Relaxed structures from a DFT study of HF adsorbed on GaN(0001), with three F for every four top Ga atoms

They can include metastable forms and reference structures, such as a clean host or a free molecule. Learned potentials proposed many of the starting structures, and made any amorphous part.

A slab (F9Ga48H9N48), relaxed in r2SCAN+rVV10 with the first 57 atoms held:
114
Lattice="11.0056 0 0 -5.5028 9.5311 0 0 0 28" pbc="T T F"
H 1.827 0.012 5
H -0.903 1.589 5
H 1.827 3.165 5
H 7.33 3.189 5
H 4.599 4.766 5
H 7.33 6.342 5
H 1.827 6.366 5
H -0.903 7.943 5
H 1.827 9.519 5
N 7.339 0.003 6.02
N 4.586 1.589 5.953
N 10.085 1.589 6.02
N 1.836 3.18 6.02
N 7.339 3.174 6.02
N -0.917 4.766 5.953
N 4.582 4.766 6.02
N -3.667 6.357 6.02
N 1.836 6.351 6.02
N -0.921 7.943 6.02
N 4.586 7.943 5.953
N -3.667 9.528 6.02
Ga 3.708 0.068 6.603
Ga 0.917 1.589 6.64
Ga 6.341 1.589 6.603
Ga 3.708 3.109 6.603
Ga -1.795 3.245 6.603
Ga 0.839 4.766 6.603
Ga 6.42 4.766 6.64
Ga -1.795 6.286 6.603
Ga 3.708 6.422 6.603
Ga 0.917 7.943 6.64
Ga 6.341 7.943 6.603
Ga 3.708 9.463 6.603
N 3.668 0 8.559
N 9.171 0 8.559
N 0.917 1.589 8.559
N 6.42 1.589 8.559
N -1.834 3.177 8.559
N 3.668 3.177 8.559
N 0.917 4.766 8.559
N 6.42 4.766 8.559
N -1.834 6.354 8.559
N 3.668 6.354 8.559
N -4.586 7.943 8.559
N 0.917 7.943 8.559
Ga 1.834 0 9.197
Ga 7.337 0 9.197
Ga -0.917 1.589 9.197
Ga 4.586 1.589 9.197
Ga 1.834 3.177 9.197
Ga 7.337 3.177 9.197
Ga -0.917 4.766 9.197
Ga 4.586 4.766 9.197
Ga -3.668 6.354 9.197
Ga 1.834 6.354 9.197
Ga -0.917 7.943 9.197
Ga 4.586 7.943 9.197
N 4.607 1.599 11.121
N 1.823 3.149 11.109
N 7.32 3.182 11.141
N -0.935 4.745 11.111
N 4.558 4.788 11.121
N -3.672 6.376 11.119
N -0.879 7.928 11.12
N -3.659 9.52 11.141
N 7.34 0.001 11.195
N -0.911 1.594 11.172
N 1.833 6.355 11.156
N 4.586 7.949 11.196
Ga 3.655 3.179 11.729
Ga 0.901 4.738 11.732
Ga 6.395 4.794 11.723
Ga -1.826 6.345 11.727
Ga -1.797 9.523 11.719
Ga 0.94 1.571 11.813
Ga 6.416 1.603 11.839
Ga 9.146 3.187 11.806
Ga -4.572 7.947 11.838
Ga 9.181 0.017 11.859
Ga 3.653 6.357 11.851
Ga 0.927 7.93 11.858
N 3.629 3.178 13.631
N 0.854 4.657 13.618
N 6.339 4.87 13.615
N -1.814 6.319 13.629
N -1.699 9.51 13.612
N 0.992 1.523 13.775
N 6.398 1.645 13.837
N 9.08 3.206 13.769
N -4.524 7.951 13.834
N 9.205 0.056 13.86
N 3.626 6.345 13.852
N 0.935 7.899 13.857
Ga 4.508 1.633 14.313
Ga 4.548 4.696 14.34
Ga -3.59 6.309 14.314
Ga -0.956 7.87 14.342
Ga 7.332 0.021 14.439
Ga -0.85 1.704 14.356
Ga 1.841 3.183 14.39
Ga 7.216 3.352 14.382
Ga -0.917 4.772 14.389
Ga 1.73 6.166 14.427
Ga 4.608 7.946 14.435
Ga -3.451 9.509 14.384
F 3.052 1.415 15.645
F 7.963 4.934 15.644
F 5.417 3.581 15.67
F 2.449 4.573 15.665
F -0.032 6.002 15.663
F -2.368 8.073 15.668
F -0.208 2.824 15.752
F 7.181 0.104 16.197
F 4.753 7.853 16.194
